Relaxed structures from a DFT study of Ti on Ir's site at the 1/2⟨110⟩ edge dislocation in Ir (Fm-3m)

They can include metastable forms and reference structures, such as a clean host or a free molecule. Learned potentials proposed many of the starting structures, and made any amorphous part.

The defect in the dipole's cell (Ir743Ti), relaxed in PBEsol with the first 508 atoms held:
744
Lattice="42.242 0 0 0.0701 26.5451 2.3458 0 0 9.383" pbc="T T T"
Ir 19.674 1.133 0.743
Ir 2.668 1.22 0.73
Ir 16.853 1.278 0.72
Ir 5.489 1.352 0.706
Ir 8.315 1.439 0.677
Ir 11.181 1.449 0.669
Ir 14.026 1.4 0.69
Ir 28.224 7.383 0.734
Ir 30.926 7.353 0.733
Ir 33.63 7.372 0.733
Ir 36.332 7.435 0.734
Ir 25.526 7.457 0.736
Ir 39.026 7.532 0.736
Ir 22.84 7.565 0.741
Ir 41.702 7.654 0.747
Ir 22.484 0.992 0.763
Ir 42.103 1.085 0.75
Ir 20.177 7.7 0.76
Ir 2.107 7.796 0.775
Ir 17.555 7.863 0.803
Ir 4.707 7.96 0.83
Ir 7.276 8.044 0.896
Ir 9.841 8.022 0.949
Ir 12.414 8.031 0.931
Ir 14.977 8.009 0.867
Ir 6.8 3.602 1.431
Ir 9.733 3.622 1.377
Ir 12.665 3.618 1.392
Ir 23.969 3.109 1.533
Ir 21.181 3.238 1.515
Ir 40.616 3.198 1.523
Ir 1.162 3.329 1.503
Ir 18.383 3.382 1.49
Ir 3.962 3.468 1.474
Ir 15.565 3.534 1.456
Ir 26.924 9.634 1.507
Ir 29.598 9.582 1.502
Ir 32.273 9.576 1.502
Ir 34.949 9.616 1.505
Ir 24.257 9.728 1.515
Ir 37.622 9.698 1.511
Ir 40.283 9.813 1.522
Ir 0.686 9.95 1.541
Ir 21.604 9.854 1.529
Ir 21.813 16.566 1.547
Ir 18.97 10.005 1.554
Ir 3.313 10.1 1.57
Ir 5.931 10.223 1.606
Ir 13.737 10.248 1.623
Ir 16.351 10.158 1.589
Ir 8.541 10.271 1.633
Ir 11.137 10.272 1.638
Ir 0.492 16.664 1.564
Ir 19.172 16.71 1.567
Ir 3.149 16.787 1.577
Ir 16.514 16.827 1.579
Ir 5.818 16.881 1.584
Ir 8.494 16.936 1.588
Ir 11.169 16.945 1.59
Ir 13.844 16.908 1.586
Ir 8.284 5.759 2.011
Ir 11.192 5.761 1.983
Ir 14.15 5.728 2.069
Ir 17.116 5.632 2.23
Ir 5.264 5.703 2.182
Ir 30.916 5.138 2.314
Ir 25.435 5.249 2.306
Ir 28.178 5.171 2.312
Ir 33.652 5.159 2.313
Ir 36.393 5.227 2.308
Ir 39.138 5.327 2.3
Ir 22.684 5.359 2.296
Ir 41.892 5.447 2.288
Ir 19.923 5.49 2.277
Ir 2.424 5.579 2.26
Ir 25.635 11.898 2.285
Ir 22.99 12.017 2.301
Ir 38.904 11.98 2.296
Ir 41.544 12.115 2.315
Ir 20.355 12.164 2.323
Ir 1.937 12.261 2.339
Ir 20.597 18.867 2.339
Ir 21.048 25.434 2.341
Ir 1.424 25.523 2.329
Ir 4.221 25.648 2.309
Ir 18.241 25.573 2.321
Ir 7.017 25.749 2.291
Ir 15.44 25.696 2.301
Ir 9.823 25.798 2.282
Ir 12.638 25.779 2.285
Ir 17.726 12.317 2.352
Ir 4.569 12.395 2.368
Ir 15.094 12.433 2.383
Ir 7.204 12.476 2.398
Ir 9.835 12.503 2.415
Ir 12.462 12.49 2.409
Ir 1.739 18.95 2.353
Ir 17.926 18.993 2.353
Ir 4.428 19.056 2.357
Ir 7.128 19.131 2.358
Ir 15.235 19.091 2.356
Ir 9.832 19.166 2.358
Ir 12.534 19.152 2.358
Ir 6.901 1.404 3.036
Ir 12.611 1.437 3.022
Ir 9.741 1.451 3.015
Ir 40.702 1.019 3.105
Ir 21.08 1.062 3.099
Ir 1.263 1.153 3.086
Ir 18.266 1.205 3.077
Ir 4.078 1.289 3.065
Ir 15.44 1.345 3.052
Ir 26.874 7.415 3.08
Ir 29.575 7.362 3.079
Ir 32.278 7.357 3.079
Ir 34.981 7.399 3.079
Ir 24.181 7.507 3.083
Ir 37.68 7.48 3.08
Ir 21.505 7.63 3.094
Ir 40.367 7.59 3.086
Ir 0.788 7.722 3.104
Ir 18.86 7.777 3.123
Ir 3.413 7.877 3.145
Ir 21.742 14.33 3.109
Ir 0.554 14.429 3.126
Ir 19.109 14.479 3.132
Ir 3.196 14.561 3.144
Ir 16.465 14.604 3.149
Ir 19.435 21.139 3.143
Ir 2.979 21.211 3.135
Ir 5.723 21.307 3.128
Ir 13.938 21.339 3.125
Ir 16.682 21.254 3.132
Ir 8.463 21.368 3.123
Ir 11.2 21.38 3.123
Ir 16.264 7.949 3.179
Ir 5.994 8.019 3.209
Ir 13.695 8.034 3.247
Ir 5.849 14.661 3.157
Ir 8.505 14.715 3.168
Ir 11.159 14.723 3.171
Ir 13.813 14.687 3.163
Ir 8.557 8.041 3.273
Ir 11.129 8.018 3.297
Ir 8.262 3.624 3.741
Ir 11.193 3.619 3.722
Ir 19.783 3.308 3.849
Ir 2.56 3.398 3.836
Ir 5.374 3.54 3.803
Ir 16.979 3.456 3.82
Ir 14.134 3.597 3.773
Ir 28.261 9.602 3.85
Ir 30.936 9.573 3.847
Ir 33.611 9.59 3.849
Ir 25.36 3.052 3.886
Ir 39.225 3.137 3.877
Ir 22.576 3.172 3.871
Ir 42.009 3.262 3.859
Ir 25.59 9.676 3.856
Ir 36.286 9.652 3.853
Ir 22.928 9.787 3.867
Ir 38.954 9.752 3.861
Ir 20.285 9.927 3.886
Ir 41.608 9.879 3.876
Ir 2.001 10.024 3.9
Ir 17.659 10.085 3.916
Ir 4.623 10.17 3.934
Ir 20.495 16.641 3.904
Ir 1.818 16.728 3.917
Ir 4.482 16.838 3.927
Ir 17.845 16.773 3.92
Ir 7.156 16.914 3.933
Ir 9.832 16.946 3.935
Ir 12.507 16.933 3.934
Ir 15.18 16.873 3.929
Ir 1.507 23.342 3.911
Ir 20.944 23.258 3.926
Ir 18.154 23.39 3.906
Ir 4.286 23.459 3.897
Ir 7.058 23.548 3.886
Ir 15.374 23.501 3.892
Ir 9.83 23.593 3.882
Ir 12.601 23.575 3.884
Ir 15.043 10.213 3.953
Ir 7.238 10.257 3.968
Ir 9.84 10.274 3.984
Ir 12.435 10.265 3.979
Ir 9.744 5.763 4.33
Ir 6.777 5.737 4.43
Ir 12.648 5.752 4.35
Ir 15.676 5.691 4.517
Ir 24.061 5.301 4.647
Ir 37.765 5.274 4.65
Ir 21.305 5.423 4.634
Ir 40.514 5.385 4.641
Ir 1.031 5.513 4.623
Ir 3.833 5.646 4.58
Ir 18.526 5.561 4.604
Ir 24.311 11.953 4.638
Ir 5.619 25.703 4.646
Ir 14.04 25.745 4.637
Ir 8.418 25.781 4.63
Ir 11.232 25.798 4.628
Ir 29.547 5.148 4.66
Ir 32.284 5.142 4.66
Ir 26.807 5.205 4.655
Ir 35.022 5.188 4.657
Ir 40.225 12.045 4.651
Ir 21.671 12.089 4.657
Ir 0.62 12.187 4.672
Ir 19.04 12.241 4.683
Ir 3.253 12.332 4.699
Ir 5.886 12.443 4.729
Ir 16.41 12.382 4.713
Ir 13.778 12.468 4.744
Ir 19.265 18.933 4.693
Ir 3.081 19.006 4.701
Ir 16.582 19.046 4.701
Ir 5.777 19.098 4.703
Ir 13.885 19.127 4.703
Ir 8.48 19.154 4.704
Ir 11.183 19.165 4.704
Ir 22.454 25.363 4.698
Ir 19.644 25.504 4.677
Ir 42.266 25.457 4.684
Ir 2.823 25.587 4.665
Ir 16.84 25.638 4.656
Ir 8.52 12.495 4.755
Ir 11.148 12.501 4.761
Ir 19.675 1.132 5.434
Ir 42.103 1.085 5.442
Ir 2.668 1.22 5.422
Ir 16.853 1.279 5.411
Ir 5.489 1.353 5.398
Ir 8.315 1.439 5.369
Ir 11.181 1.449 5.36
Ir 14.027 1.4 5.381
Ir 28.224 7.383 5.425
Ir 30.926 7.353 5.424
Ir 33.63 7.372 5.425
Ir 36.332 7.435 5.425
Ir 25.526 7.457 5.427
Ir 39.026 7.532 5.428
Ir 22.84 7.565 5.433
Ir 41.702 7.653 5.439
Ir 23.057 14.252 5.441
Ir 22.484 0.992 5.455
Ir 20.177 7.7 5.451
Ir 2.107 7.796 5.467
Ir 17.555 7.863 5.494
Ir 4.706 7.96 5.521
Ir 20.427 14.406 5.467
Ir 41.478 14.357 5.46
Ir 1.874 14.498 5.481
Ir 17.789 14.546 5.487
Ir 4.521 14.617 5.497
Ir 7.177 14.694 5.509
Ir 9.832 14.725 5.517
Ir 12.485 14.711 5.514
Ir 15.139 14.652 5.502
Ir 20.814 21.075 5.497
Ir 1.604 21.155 5.486
Ir 18.057 21.2 5.483
Ir 4.352 21.263 5.477
Ir 7.094 21.343 5.471
Ir 15.309 21.3 5.474
Ir 9.832 21.38 5.468
Ir 12.568 21.366 5.469
Ir 7.276 8.044 5.588
Ir 9.841 8.022 5.641
Ir 12.414 8.031 5.622
Ir 14.977 8.009 5.559
Ir 15.564 3.534 6.148
Ir 6.8 3.602 6.122
Ir 9.733 3.622 6.068
Ir 12.665 3.618 6.084
Ir 23.969 3.109 6.225
Ir 21.181 3.238 6.207
Ir 40.616 3.198 6.214
Ir 1.162 3.329 6.194
Ir 18.384 3.381 6.181
Ir 3.962 3.468 6.166
Ir 26.924 9.634 6.198
Ir 29.598 9.582 6.194
Ir 32.273 9.576 6.193
Ir 34.949 9.616 6.197
Ir 24.257 9.728 6.206
Ir 37.622 9.698 6.203
Ir 40.283 9.813 6.213
Ir 0.686 9.95 6.232
Ir 21.604 9.854 6.221
Ir 18.97 10.005 6.245
Ir 21.813 16.566 6.238
Ir 2.897 23.403 6.249
Ir 16.763 23.449 6.244
Ir 5.673 23.508 6.236
Ir 13.988 23.544 6.232
Ir 8.444 23.577 6.229
Ir 11.215 23.592 6.228
Ir 3.313 10.1 6.262
Ir 5.931 10.223 6.298
Ir 13.737 10.248 6.314
Ir 16.351 10.158 6.28
Ir 8.541 10.271 6.324
Ir 11.137 10.272 6.33
Ir 0.492 16.664 6.256
Ir 19.172 16.71 6.259
Ir 3.149 16.787 6.269
Ir 16.514 16.827 6.271
Ir 5.818 16.881 6.276
Ir 8.494 16.936 6.28
Ir 11.169 16.945 6.281
Ir 13.844 16.908 6.277
Ir 19.548 23.326 6.261
Ir 8.284 5.759 6.702
Ir 11.192 5.761 6.675
Ir 14.15 5.728 6.76
Ir 17.116 5.632 6.922
Ir 5.264 5.703 6.873
Ir 30.916 5.138 7.006
Ir 25.435 5.249 6.998
Ir 28.178 5.17 7.004
Ir 33.652 5.159 7.005
Ir 36.393 5.227 7
Ir 39.138 5.327 6.992
Ir 22.684 5.359 6.987
Ir 41.892 5.447 6.98
Ir 19.923 5.49 6.968
Ir 2.424 5.579 6.952
Ir 25.635 11.898 6.976
Ir 22.99 12.017 6.993
Ir 38.904 11.98 6.988
Ir 41.544 12.115 7.006
Ir 20.355 12.164 7.015
Ir 1.936 12.261 7.031
Ir 17.726 12.317 7.043
Ir 20.597 18.867 7.031
Ir 1.739 18.95 7.044
Ir 17.926 18.993 7.044
Ir 4.428 19.056 7.048
Ir 7.128 19.131 7.049
Ir 15.235 19.091 7.048
Ir 9.832 19.166 7.05
Ir 12.534 19.152 7.049
Ir 21.048 25.434 7.033
Ir 1.424 25.523 7.02
Ir 4.221 25.648 7.001
Ir 18.241 25.573 7.013
Ir 7.017 25.749 6.983
Ir 15.441 25.696 6.992
Ir 9.823 25.798 6.973
Ir 12.638 25.779 6.977
Ir 4.569 12.395 7.059
Ir 15.094 12.433 7.075
Ir 7.204 12.476 7.089
Ir 9.835 12.503 7.106
Ir 12.462 12.49 7.101
Ir 15.44 1.345 7.743
Ir 6.901 1.405 7.728
Ir 12.611 1.437 7.714
Ir 9.741 1.451 7.706
Ir 40.702 1.019 7.797
Ir 21.08 1.062 7.791
Ir 1.264 1.153 7.778
Ir 18.266 1.205 7.769
Ir 4.078 1.289 7.756
Ir 26.874 7.415 7.772
Ir 29.575 7.362 7.77
Ir 32.278 7.357 7.77
Ir 34.981 7.399 7.771
Ir 24.181 7.507 7.775
Ir 37.68 7.48 7.772
Ir 21.505 7.63 7.786
Ir 40.367 7.59 7.777
Ir 0.788 7.722 7.796
Ir 18.86 7.777 7.815
Ir 3.413 7.877 7.837
Ir 21.742 14.33 7.801
Ir 0.554 14.429 7.817
Ir 19.109 14.479 7.824
Ir 3.196 14.561 7.835
Ir 16.465 14.604 7.841
Ir 5.849 14.661 7.849
Ir 19.435 21.139 7.835
Ir 2.979 21.211 7.827
Ir 5.723 21.307 7.819
Ir 13.938 21.339 7.817
Ir 16.682 21.254 7.824
Ir 8.463 21.368 7.815
Ir 11.2 21.38 7.814
Ir 16.264 7.949 7.87
Ir 5.994 8.019 7.9
Ir 13.695 8.034 7.938
Ir 8.505 14.715 7.86
Ir 11.159 14.723 7.863
Ir 13.813 14.687 7.855
Ir 8.558 8.041 7.964
Ir 11.129 8.018 7.988
Ir 8.262 3.625 8.433
Ir 11.194 3.619 8.413
Ir 19.783 3.308 8.541
Ir 2.56 3.398 8.527
Ir 5.374 3.54 8.494
Ir 16.979 3.456 8.511
Ir 14.134 3.597 8.465
Ir 28.261 9.602 8.542
Ir 30.935 9.573 8.539
Ir 33.611 9.59 8.54
Ir 25.59 9.676 8.547
Ir 36.286 9.652 8.545
Ir 25.359 3.052 8.578
Ir 39.225 3.137 8.568
Ir 22.576 3.172 8.562
Ir 42.009 3.262 8.551
Ir 22.928 9.787 8.558
Ir 38.954 9.752 8.553
Ir 20.285 9.927 8.577
Ir 41.608 9.879 8.567
Ir 2.001 10.024 8.591
Ir 17.659 10.085 8.608
Ir 4.623 10.17 8.625
Ir 15.043 10.213 8.644
Ir 20.495 16.641 8.596
Ir 1.818 16.728 8.609
Ir 4.482 16.838 8.619
Ir 17.845 16.773 8.612
Ir 7.156 16.914 8.624
Ir 9.832 16.946 8.627
Ir 12.507 16.933 8.625
Ir 15.18 16.873 8.62
Ir 1.507 23.342 8.603
Ir 20.944 23.258 8.617
Ir 18.154 23.39 8.598
Ir 4.286 23.459 8.588
Ir 7.058 23.548 8.577
Ir 15.374 23.501 8.583
Ir 9.83 23.593 8.574
Ir 12.601 23.575 8.575
Ir 7.238 10.257 8.659
Ir 9.84 10.274 8.675
Ir 12.435 10.265 8.671
Ir 9.744 5.764 9.022
Ir 12.648 5.752 9.041
Ir 6.776 5.737 9.122
Ir 15.676 5.691 9.209
Ir 26.807 5.205 9.347
Ir 35.022 5.188 9.348
Ir 24.061 5.301 9.339
Ir 37.765 5.274 9.342
Ir 21.305 5.423 9.326
Ir 40.515 5.385 9.332
Ir 1.031 5.513 9.315
Ir 3.833 5.646 9.271
Ir 18.526 5.561 9.295
Ir 24.311 11.953 9.33
Ir 40.225 12.045 9.342
Ir 21.671 12.089 9.349
Ir 16.84 25.638 9.348
Ir 5.619 25.703 9.337
Ir 14.04 25.745 9.329
Ir 8.418 25.781 9.322
Ir 11.232 25.798 9.319
Ir 29.547 5.148 9.351
Ir 32.284 5.142 9.352
Ir 0.62 12.187 9.363
Ir 19.04 12.241 9.374
Ir 3.253 12.332 9.39
Ir 5.886 12.443 9.421
Ir 16.41 12.382 9.404
Ir 8.52 12.495 9.446
Ir 13.777 12.468 9.436
Ir 19.265 18.933 9.385
Ir 3.081 19.006 9.393
Ir 16.582 19.046 9.392
Ir 5.777 19.098 9.395
Ir 13.885 19.127 9.395
Ir 8.48 19.154 9.395
Ir 11.183 19.165 9.395
Ir 22.454 25.363 9.389
Ir 19.644 25.504 9.369
Ir 42.266 25.457 9.375
Ir 2.823 25.587 9.356
Ir 11.148 12.501 9.452
Ir 23.057 14.252 10.132
Ir 20.427 14.406 10.159
Ir 41.478 14.357 10.152
Ir 1.874 14.498 10.172
Ir 17.789 14.546 10.179
Ir 4.521 14.617 10.188
Ir 7.177 14.694 10.201
Ir 9.832 14.725 10.209
Ir 12.485 14.711 10.206
Ir 15.139 14.652 10.194
Ir 20.814 21.075 10.189
Ir 1.604 21.155 10.178
Ir 18.057 21.2 10.175
Ir 4.352 21.263 10.168
Ir 7.094 21.343 10.162
Ir 15.309 21.3 10.166
Ir 9.832 21.38 10.16
Ir 12.568 21.366 10.161
Ir 2.897 23.403 10.941
Ir 16.763 23.449 10.936
Ir 5.673 23.508 10.928
Ir 13.988 23.544 10.924
Ir 8.444 23.577 10.92
Ir 11.215 23.592 10.92
Ir 19.548 23.326 10.952
Ir 30.895 0.717 0.807
Ir 33.707 0.743 0.802
Ir 28.089 0.757 0.799
Ir 36.501 0.827 0.785
Ir 25.281 0.863 0.784
Ir 39.304 0.955 0.768
Ir 26.751 2.998 1.545
Ir 37.831 3.074 1.536
Ir 27.053 16.294 1.478
Ir 29.663 16.254 1.455
Ir 32.252 16.265 1.46
Ir 34.854 16.27 1.474
Ir 24.437 16.409 1.515
Ir 37.473 16.373 1.51
Ir 40.096 16.522 1.543
Ir 29.518 2.938 1.554
Ir 32.291 2.925 1.556
Ir 35.063 2.983 1.55
Ir 30.958 18.547 2.121
Ir 25.826 18.548 2.249
Ir 28.393 18.481 2.173
Ir 33.543 18.487 2.177
Ir 36.097 18.516 2.239
Ir 28.289 11.823 2.272
Ir 30.942 11.794 2.265
Ir 33.597 11.809 2.27
Ir 36.253 11.872 2.283
Ir 23.235 18.714 2.306
Ir 38.679 18.677 2.303
Ir 41.314 18.821 2.338
Ir 40.866 25.392 2.347
Ir 29.491 25.089 2.414
Ir 32.393 25.07 2.426
Ir 35.253 25.143 2.39
Ir 26.685 25.155 2.392
Ir 23.859 25.293 2.364
Ir 38.05 25.251 2.366
Ir 29.636 14.024 3.026
Ir 32.261 14.019 3.023
Ir 27.004 14.073 3.048
Ir 34.895 14.052 3.044
Ir 26.683 0.807 3.139
Ir 35.107 0.781 3.143
Ir 23.884 0.925 3.12
Ir 37.903 0.89 3.124
Ir 37.529 14.145 3.075
Ir 24.372 14.179 3.08
Ir 40.161 14.284 3.102
Ir 0.23 21.094 3.146
Ir 29.487 0.738 3.156
Ir 32.306 0.713 3.152
Ir 36.939 20.828 3.198
Ir 25.014 20.866 3.226
Ir 22.196 21.005 3.163
Ir 39.717 20.967 3.17
Ir 27.997 20.78 3.38
Ir 30.956 20.761 3.467
Ir 33.784 20.758 3.454
Ir 30.957 16.249 3.802
Ir 33.549 16.238 3.815
Ir 25.745 16.34 3.843
Ir 28.358 16.263 3.809
Ir 36.164 16.312 3.837
Ir 30.908 2.925 3.9
Ir 33.676 2.949 3.898
Ir 28.133 2.965 3.898
Ir 36.447 3.026 3.89
Ir 38.782 16.448 3.875
Ir 23.126 16.488 3.878
Ir 41.412 16.595 3.901
Ir 40.967 23.216 3.929
Ir 29.477 22.898 4.027
Ir 35.338 22.912 3.972
Ir 26.569 22.963 3.989
Ir 23.739 23.113 3.952
Ir 38.167 23.08 3.956
Ir 32.385 22.903 4.072
Ir 29.673 18.494 4.485
Ir 32.248 18.506 4.482
Ir 34.805 18.474 4.542
Ir 29.615 11.802 4.613
Ir 32.269 11.797 4.611
Ir 34.926 11.834 4.622
Ir 26.962 11.854 4.624
Ir 37.58 11.92 4.635
Ir 27.11 18.497 4.557
Ir 24.535 18.625 4.625
Ir 37.374 18.598 4.625
Ir 21.922 18.795 4.672
Ir 39.989 18.751 4.67
Ir 0.401 18.888 4.693
Ir 33.83 25.076 4.746
Ir 25.273 25.219 4.72
Ir 36.637 25.179 4.726
Ir 39.462 25.324 4.701
Ir 28.103 25.106 4.755
Ir 30.934 25.071 4.765
Ir 28.32 14.042 5.38
Ir 30.948 14.018 5.368
Ir 33.577 14.029 5.378
Ir 25.687 14.118 5.411
Ir 36.212 14.091 5.405
Ir 38.845 14.213 5.434
Ir 30.902 0.716 5.5
Ir 33.706 0.742 5.495
Ir 28.083 0.764 5.495
Ir 36.503 0.829 5.478
Ir 25.284 0.864 5.476
Ir 39.302 0.955 5.46
Ir 23.599 20.934 5.528
Ir 38.32 20.902 5.539
Ir 41.097 21.031 5.498
Ir 35.536 20.766 5.596
Ir 26.509 20.819 5.658
Ir 29.416 20.761 5.775
Ir 32.347 20.762 5.812
Ir 29.658 16.253 6.149
Ir 29.522 2.936 6.244
Ir 32.292 2.93 6.247
Ir 26.746 3.005 6.239
Ir 35.061 2.982 6.24
Ir 37.835 3.079 6.229
Ir 32.251 16.244 6.152
Ir 27.052 16.291 6.17
Ir 34.857 16.273 6.168
Ir 24.436 16.409 6.206
Ir 37.472 16.373 6.203
Ir 40.095 16.522 6.235
Ir 25.15 23.036 6.312
Ir 36.758 23.01 6.324
Ir 39.57 23.147 6.286
Ir 22.34 23.187 6.283
Ir 0.118 23.28 6.265
Ir 28.014 22.929 6.374
Ir 30.899 22.891 6.413
Ir 33.929 22.851 6.362
Ir 30.956 18.506 6.816
Ir 33.529 18.473 6.848
Ir 25.825 18.547 6.937
Ir 28.388 18.479 6.874
Ir 36.092 18.513 6.94
Ir 28.29 11.827 6.964
Ir 30.943 11.795 6.956
Ir 33.597 11.811 6.961
Ir 36.252 11.875 6.974
Ir 23.236 18.716 6.998
Ir 38.679 18.673 6.995
Ir 41.312 18.822 7.031
Ir 40.864 25.391 7.038
Ir 29.52 25.084 7.118
Ir 32.397 25.066 7.081
Ir 35.22 25.118 7.089
Ir 26.683 25.16 7.082
Ir 23.865 25.289 7.054
Ir 38.058 25.256 7.06
Ir 29.636 14.028 7.719
Ir 32.263 14.017 7.718
Ir 27.004 14.073 7.741
Ir 34.895 14.054 7.737
Ir 29.492 0.731 7.84
Ir 32.304 0.721 7.846
Ir 26.683 0.807 7.831
Ir 35.103 0.781 7.828
Ir 23.884 0.926 7.81
Ir 37.903 0.89 7.814
Ir 37.53 14.145 7.766
Ir 24.372 14.18 7.772
Ir 40.162 14.285 7.794
Ir 0.231 21.094 7.836
Ir 36.86 20.835 7.931
Ir 24.998 20.864 7.9
Ir 22.196 21.006 7.856
Ir 39.714 20.962 7.853
Ir 30.905 20.748 8.149
Ir 33.878 20.741 8.099
Ir 28.033 20.785 8.102
Ir 30.957 16.238 8.497
Ir 33.552 16.249 8.504
Ir 25.745 16.343 8.534
Ir 28.357 16.265 8.503
Ir 36.164 16.312 8.533
Ir 30.906 2.925 8.592
Ir 33.678 2.949 8.592
Ir 28.134 2.964 8.588
Ir 36.448 3.027 8.58
Ir 38.783 16.446 8.565
Ir 23.127 16.489 8.569
Ir 41.413 16.594 8.592
Ir 23.74 23.115 8.643
Ir 38.169 23.072 8.646
Ir 40.965 23.215 8.62
Ir 32.408 22.864 8.735
Ir 35.305 22.919 8.704
Ir 26.561 22.96 8.677
Ir 29.511 22.903 8.777
Ir 32.252 18.564 9.142
Ir 27.113 18.498 9.249
Ir 29.681 18.488 9.187
Ir 29.616 11.803 9.304
Ir 32.27 11.797 9.304
Ir 34.924 11.837 9.313
Ir 26.962 11.856 9.316
Ir 37.58 11.921 9.326
Ir 34.807 18.474 9.25
Ir 24.539 18.63 9.318
Ir 37.381 18.59 9.312
Ir 21.922 18.794 9.363
Ir 39.99 18.752 9.362
Ir 0.403 18.887 9.384
Ir 28.095 25.104 9.443
Ir 33.803 25.077 9.448
Ir 25.274 25.218 9.414
Ir 36.638 25.18 9.414
Ir 39.459 25.322 9.395
Ir 30.969 25.065 9.459
Ir 28.321 14.042 10.072
Ir 30.95 14.02 10.062
Ir 33.577 14.034 10.071
Ir 25.687 14.119 10.102
Ir 36.213 14.089 10.097
Ir 38.846 14.212 10.127
Ir 23.597 20.937 10.224
Ir 38.337 20.893 10.214
Ir 41.097 21.031 10.19
Ir 26.422 20.807 10.309
Ir 35.372 20.79 10.382
Ti 32.403 20.72 10.487
Ir 29.496 20.762 10.484
Ir 27.985 22.898 11.049
Ir 25.146 23.042 11.008
Ir 36.762 22.992 11.001
Ir 39.569 23.148 10.978
Ir 22.341 23.188 10.974
Ir 0.117 23.281 10.956
Ir 31.006 22.876 11.094
Ir 33.83 22.871 11.077
